Relaxed structures: TaB2 on CdS(0001)

The contact is strained to fit the semiconductor's face, in one or more orientations, and the learned potential PET-MAD chose the terminations. DFT then relaxed each cell, with the semiconductor's middle held.

A periodic cell with two interfaces (B56Cd26S34Ta34), relaxed in r2SCAN:
150
Lattice="8.3407 0 0 -4.1703 7.2232 0 2.6723 -2.0072 39.8107" pbc="T T T"
S 0 2.408 1.277
S 4.17 2.408 1.277
S -2.085 6.019 1.277
S 2.085 6.019 1.277
Cd 4.17 0 2.111
Cd 8.341 0 2.111
Cd 2.085 3.612 2.111
Cd 6.255 3.612 2.111
S 4.17 0 4.666
S 8.341 0 4.666
S 2.085 3.612 4.666
S 6.255 3.612 4.666
Cd 0 2.408 5.5
Cd 4.17 2.408 5.5
Cd -2.085 6.019 5.5
Cd 2.085 6.019 5.5
S 4.199 2.369 8.038
S 2.036 6.014 8.039
S -2.062 6.06 8.039
S 0 2.404 8.14
Cd 8.324 -0.047 8.822
Cd 2.132 3.611 8.816
Cd 6.234 3.647 8.821
Cd 4.173 0.001 9.08
S 2.336 0.384 11.353
S 5.388 1.371 11.357
S 2.871 3.426 11.373
S 5.991 4.4 11.371
S 0.554 5.451 11.36
S 3.586 6.615 11.37
Ta 5.945 -0.341 13.011
Ta 3.546 1.713 13.01
Ta 4.157 4.814 12.992
Ta -1.216 5.84 13.007
Ta 0.589 0.693 13.081
Ta 6.537 2.724 13.084
Ta 1.152 3.785 13.081
B 7.728 -0.694 14.574
B 4.154 -0.004 14.602
B 2.375 0.344 14.581
B 7.135 1.023 14.616
B 5.34 1.366 14.58
B 1.773 2.074 14.617
B -0.022 2.408 14.576
B 4.777 3.093 14.577
B 2.96 3.441 14.573
B -0.627 4.128 14.614
B 5.938 4.47 14.569
B 2.344 5.134 14.583
B 0.571 5.502 14.585
B -3.013 6.218 14.582
Ta 5.932 -0.354 16.207
Ta 0.576 0.711 16.212
Ta 3.572 1.73 16.21
Ta 6.548 2.751 16.225
Ta 1.16 3.784 16.221
Ta 4.159 4.816 16.196
Ta -1.238 5.863 16.211
B 7.728 -0.693 17.844
B 4.151 0.002 17.842
B 2.368 0.345 17.849
B 5.35 1.369 17.844
B 4.747 3.101 17.847
B 2.969 3.44 17.843
B 5.945 4.47 17.842
B 2.362 5.157 17.84
B 5.336 6.199 17.844
B 7.125 1.034 17.855
B 1.768 2.067 17.858
B -0.01 2.407 17.854
B -0.618 4.134 17.855
B 0.581 5.502 17.853
Ta 5.936 -0.351 19.497
Ta 0.569 0.691 19.478
Ta 3.568 1.712 19.48
Ta 6.528 2.759 19.472
Ta 1.184 3.783 19.482
Ta 4.154 4.819 19.492
Ta -1.212 5.858 19.477
B 9.518 -1.022 21.108
B 7.729 -0.684 21.119
B 4.145 -0.001 21.127
B 2.362 0.348 21.117
B 7.129 1.035 21.117
B 5.346 1.371 21.126
B 1.774 2.067 21.108
B -0.015 2.407 21.117
B 4.758 3.1 21.108
B 2.965 3.437 21.114
B -0.621 4.128 21.102
B 5.948 4.472 21.118
B 2.367 5.16 21.113
B 0.576 5.499 21.124
Ta 5.932 -0.364 22.737
Ta 0.587 0.693 22.72
Ta 3.573 1.731 22.716
Ta 6.538 2.736 22.72
Ta 1.17 3.78 22.724
Ta 4.164 4.82 22.717
Ta -1.225 5.85 22.733
B 2.389 0.367 24.329
B 1.782 2.083 24.34
B 2.974 3.456 24.334
B -0.621 4.12 24.299
B 9.503 -1.005 24.357
B 7.694 -0.674 24.389
B 4.183 -0.018 24.445
B 5.339 1.326 24.448
B -0.042 2.386 24.357
B 4.766 3.091 24.369
B 5.923 4.463 24.374
B 2.348 5.183 24.439
B 0.583 5.508 24.43
B 7.077 0.997 24.459
Ta 0.627 0.655 25.844
Ta 6.565 2.793 25.837
Ta 3.525 1.777 25.896
Ta 1.127 3.741 25.873
Ta 4.082 4.856 25.91
Ta -1.246 5.803 25.865
S 7.575 -0.527 27.5
S 2.473 0.277 27.573
S 2.883 3.506 27.593
S -0.594 4.145 27.594
Cd 5.335 1.702 28.302
Cd 9.018 -0.84 29.509
S 0.585 1.538 30.848
S 4.828 1.578 30.797
S 2.705 5.224 30.914
S -1.632 5.272 30.915
Cd 0.574 4.004 31.628
Cd 6.854 0.383 31.797
Cd 2.713 0.471 31.771
Cd 4.701 3.931 31.793
S 2.672 0.4 34.31
S 6.843 0.4 34.31
S 0.587 4.012 34.31
S 4.757 4.012 34.31
Cd 0.587 1.604 35.145
Cd 4.757 1.604 35.145
Cd -1.498 5.216 35.145
Cd 2.672 5.216 35.145
S 0.587 1.604 37.699
S 4.757 1.604 37.699
S -1.498 5.216 37.699
S 2.672 5.216 37.699
Cd 2.672 0.4 38.534
Cd 6.843 0.4 38.534
Cd 0.587 4.012 38.534
Cd 4.757 4.012 38.534

A periodic cell with two interfaces (B104Cd48S57Ta64), relaxed in r2SCAN:
273
Lattice="-2.0852 10.8349 0 -8.3407 -7.2232 0 3.9718 -1.6676 39.968" pbc="T T T"
S -8.341 -4.816 1.277
S -6.255 -1.204 1.277
S -2.085 -1.204 1.277
S -8.341 2.408 1.277
S -4.17 2.408 1.277
S -6.255 6.019 1.277
S -2.085 6.019 1.277
Cd -6.255 -3.612 2.111
Cd -8.341 0 2.111
Cd -4.17 0 2.111
Cd 0 0 2.111
Cd -6.255 3.612 2.111
Cd -2.085 3.612 2.111
Cd -4.17 7.223 2.111
S -6.255 -3.612 4.666
S -8.341 0 4.666
S -4.17 0 4.666
S 0 0 4.666
S -6.255 3.612 4.666
S -2.085 3.612 4.666
S -4.17 7.223 4.666
Cd -6.255 -1.204 5.5
Cd -2.085 -1.204 5.5
Cd -8.341 2.408 5.5
Cd -4.17 2.408 5.5
Cd 0 2.408 5.5
Cd -6.255 6.019 5.5
Cd -2.085 6.019 5.5
S -2.171 -1.211 8.033
S -4.139 2.385 8.04
S -2.069 6.04 8.005
S -6.198 -1.188 8.069
S 0.005 2.363 8.077
S -8.325 2.452 8.119
S -6.283 6.011 8.057
Cd -0.069 -0.063 8.832
Cd -8.302 -0.004 8.768
Cd -2.069 3.625 8.782
Cd -4.177 7.221 8.783
Cd -6.28 -3.592 8.91
Cd -6.197 3.619 8.95
Cd -4.162 0.055 9.08
S -8.584 -0.173 11.339
S -2.196 4.151 11.324
S -3.622 7.231 11.335
S -4.593 -5.129 11.428
S -7.257 -3.179 11.367
S -0.854 -0.151 11.354
S -5.45 2.788 11.359
S -4.193 -0.35 11.566
Ta -1.992 6.116 12.924
Ta -1.148 -1.968 13.119
Ta -7.257 -1.389 13.104
Ta -2.489 0.733 13.071
Ta -5.455 1.089 13.148
Ta -0.678 3.33 13.093
Ta -3.752 3.563 13.118
Ta -6.796 3.856 13.122
Ta -5.039 6.371 13.149
Ta -6.007 -4.205 13.176
Ta 0.579 0.496 13.201
Ta -8.54 1.376 13.205
B -4.372 -3.435 14.645
B -2.787 -2.705 14.628
B -5.792 -2.427 14.641
B -2.64 -0.968 14.613
B -5.632 -0.708 14.638
B -2.124 4.345 14.649
B -0.526 5.066 14.639
B -6.148 -5.936 14.727
B -4.54 -5.224 14.742
B -7.432 -3.15 14.713
B 0.431 -1.217 14.712
B -1.027 -0.194 14.714
B -4.066 0.029 14.674
B -7.093 0.353 14.698
B -0.857 1.565 14.661
B -3.91 1.817 14.687
B -6.954 2.097 14.721
B 0.752 2.29 14.706
B -2.31 2.563 14.654
B -5.359 2.843 14.717
B -8.384 3.142 14.73
B -5.186 4.599 14.671
B -3.573 5.339 14.654
B -0.376 6.826 14.671
B -3.401 7.095 14.693
B -1.81 7.847 14.676
Ta -2.927 -4.482 16.335
Ta -1.165 -1.971 16.343
Ta -4.21 -1.706 16.348
Ta -7.274 -1.408 16.35
Ta -2.453 0.816 16.345
Ta -3.751 3.584 16.327
Ta -1.966 6.076 16.349
Ta -5.985 -4.183 16.371
Ta 0.58 0.536 16.374
Ta -5.509 1.077 16.365
Ta -0.704 3.314 16.355
Ta -6.786 3.866 16.396
Ta -0.211 8.589 16.368
B -6.311 -7.713 18.016
B -6.147 -5.948 18.026
B -4.538 -5.21 18.014
B -4.376 -3.457 18.011
B -7.427 -3.174 18.009
B -2.771 -2.712 18.002
B -5.822 -2.437 18.006
B 0.425 -1.228 18.024
B -2.612 -0.957 18.009
B -5.667 -0.675 18.017
B -1.017 -0.21 18.017
B -4.056 0.065 18.008
B -7.112 0.347 18.013
B -0.857 1.547 18.014
B -3.901 1.823 18.014
B -6.95 2.096 18.034
B 0.752 2.295 18.01
B -2.302 2.566 18.008
B -5.338 2.845 18.009
B -2.14 4.322 18.007
B -5.18 4.604 18.01
B -0.529 5.065 18.002
B -3.58 5.344 18.005
B -0.371 6.825 18.013
B -3.417 7.103 18.006
B -1.817 7.848 18.007
Ta -2.931 -4.477 19.683
Ta -5.987 -4.192 19.687
Ta -1.171 -1.976 19.69
Ta -4.216 -1.697 19.669
Ta -7.273 -1.417 19.68
Ta 0.592 0.54 19.694
Ta -2.457 0.804 19.676
Ta -5.498 1.088 19.684
Ta -0.689 3.307 19.676
Ta -3.744 3.585 19.676
Ta -6.787 3.859 19.677
Ta -1.973 6.081 19.669
Ta -0.217 8.588 19.693
B -4.376 -3.454 21.349
B -2.777 -2.709 21.349
B -5.82 -2.429 21.348
B 0.43 -1.225 21.35
B -5.664 -0.676 21.348
B -0.855 1.548 21.345
B -3.904 1.826 21.339
B -6.951 2.101 21.347
B -2.298 2.573 21.342
B 0.908 4.05 21.348
B -2.136 4.326 21.343
B -5.186 4.602 21.346
B -0.538 5.069 21.347
B -3.578 5.344 21.348
B -6.142 -5.952 21.35
B -4.54 -5.207 21.351
B -1.334 -3.733 21.352
B -2.618 -0.954 21.352
B 2.039 -0.485 21.353
B -1.015 -0.209 21.357
B -4.058 0.066 21.35
B -7.11 0.342 21.352
B 0.753 2.296 21.351
B -5.345 2.846 21.352
B -0.375 6.822 21.352
B -1.818 7.847 21.355
Ta -4.697 -6.973 23.009
Ta -2.938 -4.476 23.009
Ta -5.991 -4.184 23.012
Ta -1.176 -1.963 23.016
Ta -4.219 -1.699 23.022
Ta -7.27 -1.42 23.004
Ta 0.606 0.543 23.002
Ta -2.458 0.806 23.011
Ta -5.511 1.096 23.004
Ta -0.694 3.312 23.004
Ta -3.734 3.586 23
Ta -1.976 6.081 23.018
Ta -0.223 8.572 23.006
B -6.129 -5.94 24.66
B -4.54 -5.206 24.672
B -1.328 -3.731 24.669
B -4.379 -3.453 24.673
B -2.776 -2.71 24.667
B -5.827 -2.431 24.707
B 0.437 -1.217 24.656
B -2.613 -0.942 24.669
B -5.67 -0.671 24.667
B 2.034 -0.489 24.665
B -1.008 -0.206 24.661
B -4.064 0.071 24.664
B -7.118 0.332 24.668
B -0.849 1.555 24.653
B -3.905 1.842 24.664
B -6.966 2.097 24.651
B 0.757 2.293 24.693
B -2.304 2.572 24.706
B -5.349 2.844 24.705
B 0.903 4.044 24.668
B -2.145 4.322 24.688
B -5.175 4.592 24.661
B -0.536 5.062 24.682
B -3.586 5.337 24.713
B -0.378 6.808 24.682
B -1.816 7.841 24.708
Ta -4.729 -6.949 26.248
Ta -5.97 -4.185 26.246
Ta 0.589 0.504 26.241
Ta -2.445 0.798 26.249
Ta -5.525 1.049 26.238
Ta -0.677 3.327 26.247
Ta -2.957 -4.45 26.254
Ta -1.193 -1.952 26.261
Ta -4.183 -1.663 26.259
Ta -3.77 3.571 26.269
Ta 1.042 5.801 26.306
Ta -1.978 6.063 26.269
Ta -0.184 8.594 26.256
S -4.539 -5.213 28
S -2.749 -2.743 27.994
S 2.036 -0.493 27.977
S -0.983 -0.15 27.985
S -4.076 0.129 27.983
S -7.122 0.337 27.996
S -0.577 5.015 28.009
Cd 0.208 -2.902 28.74
Cd 0.881 2.289 28.694
Cd -2.4 2.551 28.673
Cd -5.404 2.773 28.732
Cd -3.675 5.24 28.678
Cd -5.587 -2.264 28.777
S -0.145 -1.831 31.046
S -6.353 2.073 31.021
S -2.225 -5.264 31.11
S -4.52 -1.735 31.077
S -2.241 1.95 31.123
S 1.762 1.955 31.059
S -0.19 5.633 31.074
Cd -4.388 -6.391 31.899
Cd -2.341 -2.85 31.877
Cd -0.216 0.594 31.894
Cd -4.381 0.715 31.88
Cd -0.06 7.969 31.928
Cd 1.723 4.345 31.987
Cd -2.178 4.404 31.954
S -4.369 -6.483 34.468
S -2.284 -2.871 34.468
S -4.369 0.74 34.468
S -0.198 0.74 34.468
S -2.284 4.352 34.468
S 1.887 4.352 34.468
S -0.199 7.963 34.468
Cd -2.284 -5.279 35.302
Cd -4.369 -1.668 35.302
Cd -0.199 -1.668 35.302
Cd -6.454 1.944 35.302
Cd -2.284 1.944 35.302
Cd 1.887 1.944 35.302
Cd -0.198 5.556 35.302
S -2.284 -5.279 37.857
S -4.369 -1.668 37.857
S -0.198 -1.668 37.857
S -6.454 1.944 37.857
S -2.284 1.944 37.857
S 1.887 1.944 37.857
S -0.198 5.556 37.857
Cd -4.369 -6.483 38.691
Cd -2.284 -2.871 38.691
Cd 1.887 -2.871 38.691
Cd -4.369 0.74 38.691
Cd -0.198 0.74 38.691
Cd -2.284 4.352 38.691
Cd 1.887 4.352 38.691

A periodic cell with two interfaces (B104Cd48S57Ta65), relaxed in r2SCAN:
274
Lattice="-2.0852 10.8349 0 -8.3407 -7.2232 0 -2.3804 -3.5769 39.9982" pbc="T T T"
S -8.341 -4.816 1.277
S -6.255 -1.204 1.277
S -2.085 -1.204 1.277
S -8.341 2.408 1.277
S -4.17 2.408 1.277
S -6.255 6.019 1.277
S -2.085 6.019 1.277
Cd -8.341 -7.223 2.111
Cd -6.255 -3.612 2.111
Cd -8.341 0 2.111
Cd -4.17 0 2.111
Cd -6.255 3.612 2.111
Cd -2.085 3.612 2.111
Cd -4.17 7.223 2.111
S -8.341 -7.223 4.666
S -6.255 -3.612 4.666
S -8.341 0 4.666
S -4.17 0 4.666
S -6.255 3.612 4.666
S -2.085 3.612 4.666
S -4.17 7.223 4.666
Cd -8.341 -4.816 5.5
Cd -6.255 -1.204 5.5
Cd -2.085 -1.204 5.5
Cd -8.341 2.408 5.5
Cd -4.17 2.408 5.5
Cd -6.255 6.019 5.5
Cd -2.085 6.019 5.5
S -6.319 -1.25 8.038
S -2.089 -1.13 8.038
S -6.185 5.979 8.037
S -8.284 -4.77 8.075
S -4.15 2.331 8.075
S -8.34 2.405 8.056
S -2.155 6.038 8.075
Cd -2.081 3.608 8.809
Cd -8.326 -7.187 8.877
Cd -6.164 -3.632 8.879
Cd -4.229 -0.074 8.879
Cd -8.382 -0.011 8.871
Cd -6.224 3.574 8.87
Cd -4.2 7.306 8.877
S -5.343 -3.971 11.35
S -8.888 -6.751 11.388
S -8.491 -0.732 11.383
S -4.931 -0.621 11.352
S -8.347 2.395 11.441
S -2.082 3.598 11.396
S -5.561 3.823 11.388
S -4.326 8.169 11.351
Ta -4.172 -2.413 12.958
Ta -9.629 -5.203 13.141
Ta -9.467 -2.14 13.135
Ta -1.45 -1.054 13.139
Ta -6.725 -0.743 13.143
Ta -9.257 0.881 13.134
Ta -6.576 2.35 13.14
Ta -3.853 3.693 13.138
Ta -9.199 3.946 13.142
Ta -6.439 5.369 13.138
Ta -6.876 -3.828 13.227
Ta -4.032 0.626 13.229
Ta -3.684 6.768 13.231
B -6.103 -5.384 14.708
B -7.881 -5.28 14.733
B -5.142 -3.883 14.728
B -8.684 -3.714 14.727
B -2.425 -2.53 14.728
B -5.94 -2.324 14.697
B -7.709 -2.229 14.713
B -4.955 -0.851 14.726
B -3.202 -0.937 14.705
B -10.269 -0.589 14.737
B -2.24 0.543 14.719
B -5.774 0.732 14.71
B -7.547 0.81 14.709
B -3.037 2.132 14.73
B -4.799 2.218 14.733
B -8.342 2.394 14.727
B -10.113 2.497 14.702
B -5.622 3.781 14.746
B -7.371 3.876 14.705
B -2.882 5.152 14.728
B -4.656 5.254 14.714
B -5.459 6.834 14.698
B -2.726 8.221 14.704
B -8.819 -6.777 14.757
B -8.504 -0.656 14.757
B -2.089 3.599 14.765
Ta -9.629 -5.198 16.422
Ta -6.909 -3.801 16.391
Ta -4.172 -2.422 16.393
Ta -9.465 -2.141 16.424
Ta -1.451 -1.04 16.386
Ta -6.733 -0.756 16.383
Ta -4 0.64 16.388
Ta -9.319 0.927 16.386
Ta -6.583 2.291 16.388
Ta -3.858 3.69 16.427
Ta -9.131 3.973 16.384
Ta -6.422 5.363 16.38
Ta -3.692 6.733 16.39
B -5.137 -3.905 18.049
B -7.543 0.819 18.047
B -10.109 2.484 18.049
B -7.38 3.878 18.046
B -8.823 -6.774 18.06
B -6.096 -5.38 18.05
B -7.86 -5.294 18.053
B -8.659 -3.716 18.062
B -2.406 -2.514 18.056
B -5.938 -2.325 18.054
B -7.699 -2.236 18.052
B -3.208 -0.939 18.053
B -4.977 -0.847 18.051
B -8.502 -0.659 18.058
B -10.273 -0.567 18.059
B -2.247 0.538 18.052
B -5.775 0.728 18.051
B -11.071 1.008 18.053
B -3.051 2.116 18.06
B -4.818 2.204 18.055
B -8.345 2.397 18.052
B -2.088 3.597 18.064
B -5.619 3.788 18.06
B -2.892 5.178 18.06
B -4.658 5.268 18.058
B -5.457 6.84 18.052
Ta -9.627 -5.203 19.719
Ta -6.897 -3.81 19.73
Ta -4.176 -2.423 19.707
Ta -9.467 -2.142 19.72
Ta -1.445 -1.03 19.722
Ta -6.732 -0.758 19.718
Ta -4.013 0.644 19.727
Ta -9.307 0.92 19.719
Ta -6.58 2.305 19.718
Ta -3.856 3.689 19.723
Ta -9.143 3.969 19.721
Ta -6.419 5.358 19.714
Ta -3.689 6.747 19.738
B -8.821 -6.773 21.393
B -6.1 -5.383 21.39
B -7.865 -5.293 21.394
B -5.136 -3.904 21.391
B -8.663 -3.718 21.392
B -10.431 -3.629 21.393
B -2.413 -2.516 21.39
B -5.939 -2.325 21.384
B -7.705 -2.237 21.386
B -3.21 -0.939 21.387
B -4.974 -0.846 21.387
B -8.505 -0.661 21.39
B -10.268 -0.569 21.398
B -2.25 0.538 21.389
B -5.778 0.732 21.389
B -7.545 0.817 21.387
B -11.069 1.008 21.399
B -3.053 2.117 21.395
B -4.82 2.21 21.391
B -8.343 2.395 21.387
B -10.107 2.488 21.393
B -5.618 3.785 21.393
B -7.38 3.873 21.392
B -2.892 5.174 21.397
B -4.66 5.265 21.387
B -5.461 6.842 21.39
Ta -9.626 -5.198 23.049
Ta -6.901 -3.805 23.036
Ta -9.47 -2.158 23.049
Ta -6.742 -0.744 23.038
Ta -4.007 0.626 23.041
Ta -3.701 6.757 23.049
Ta -9.779 -8.256 23.054
Ta -7.055 -6.875 23.052
Ta -4.18 -2.429 23.051
Ta -9.309 0.908 23.053
Ta -6.579 2.314 23.059
Ta -3.854 3.692 23.054
Ta -6.412 5.35 23.059
B -8.813 -6.762 24.713
B -6.092 -5.383 24.697
B -7.859 -5.291 24.718
B -5.144 -3.9 24.74
B -8.66 -3.731 24.708
B -2.413 -2.518 24.725
B -5.945 -2.319 24.685
B -7.707 -2.24 24.702
B -3.213 -0.943 24.702
B -4.977 -0.84 24.72
B -8.504 -0.678 24.697
B -10.287 -0.573 24.719
B -2.243 0.543 24.732
B -5.771 0.731 24.702
B -7.543 0.813 24.735
B -11.072 1.013 24.714
B -3.051 2.114 24.708
B -4.819 2.21 24.707
B -8.34 2.388 24.71
B -10.107 2.487 24.715
B -5.623 3.78 24.727
B -2.9 5.178 24.723
B -4.662 5.271 24.732
B -5.474 6.843 24.712
B -10.436 -3.623 24.757
B -7.386 3.869 24.759
Ta -9.786 -8.272 26.308
Ta -7.074 -6.867 26.327
Ta -9.607 -5.2 26.305
Ta -6.922 -3.8 26.301
Ta -4.157 -2.39 26.267
Ta -9.444 -2.106 26.302
Ta -6.75 -0.795 26.271
Ta -4.02 0.673 26.256
Ta -9.341 0.905 26.287
Ta -6.561 2.253 26.307
Ta -3.9 3.679 26.326
Ta -6.403 5.362 26.294
Ta -3.734 6.753 26.399
S -7.696 -2.225 28.046
S -10.27 -0.605 28.044
S -10.04 2.473 28.034
S -7.824 -5.278 28.06
S -2.487 -2.424 28.057
S -4.783 2.144 28.075
S -4.683 5.247 28.085
Cd -5.218 -3.854 28.746
Cd -10.465 -3.593 28.699
Cd -4.909 -0.732 28.67
Cd -7.225 3.829 28.708
Cd -10.221 -6.73 28.846
Cd -7.692 0.686 28.754
S -8.86 -7.125 31.091
S -6.38 -3.616 31.07
S -4.439 -0.033 31.063
S -8.515 0.1 31.109
S -6.67 3.612 31.149
S -4.448 7.178 31.07
S -10.678 -3.571 31.167
Cd -8.527 -4.767 31.937
Cd -10.696 -1.092 31.894
Cd -4.499 2.418 31.889
Cd -4.327 -4.824 32.011
Cd -2.411 -1.362 31.989
Cd -6.52 -1.231 31.976
Cd -8.835 2.487 31.951
S -10.721 -8.392 34.498
S -8.636 -4.781 34.498
S -4.466 -4.781 34.498
S -10.721 -1.169 34.498
S -6.551 -1.169 34.498
S -8.636 2.443 34.498
S -4.466 2.443 34.498
Cd -8.636 -7.188 35.332
Cd -10.721 -3.577 35.332
Cd -6.551 -3.577 35.332
Cd -8.636 0.035 35.332
Cd -4.466 0.035 35.332
Cd -6.551 3.646 35.332
Cd -4.466 7.258 35.332
S -8.636 -7.188 37.887
S -10.721 -3.577 37.887
S -6.551 -3.577 37.887
S -8.636 0.035 37.887
S -4.466 0.035 37.887
S -6.551 3.646 37.887
S -4.466 7.258 37.887
Cd -10.721 -8.392 38.721
Cd -8.636 -4.781 38.721
Cd -4.466 -4.781 38.721
Cd -10.721 -1.169 38.721
Cd -6.551 -1.169 38.721
Cd -8.636 2.443 38.721
Cd -4.466 2.443 38.721
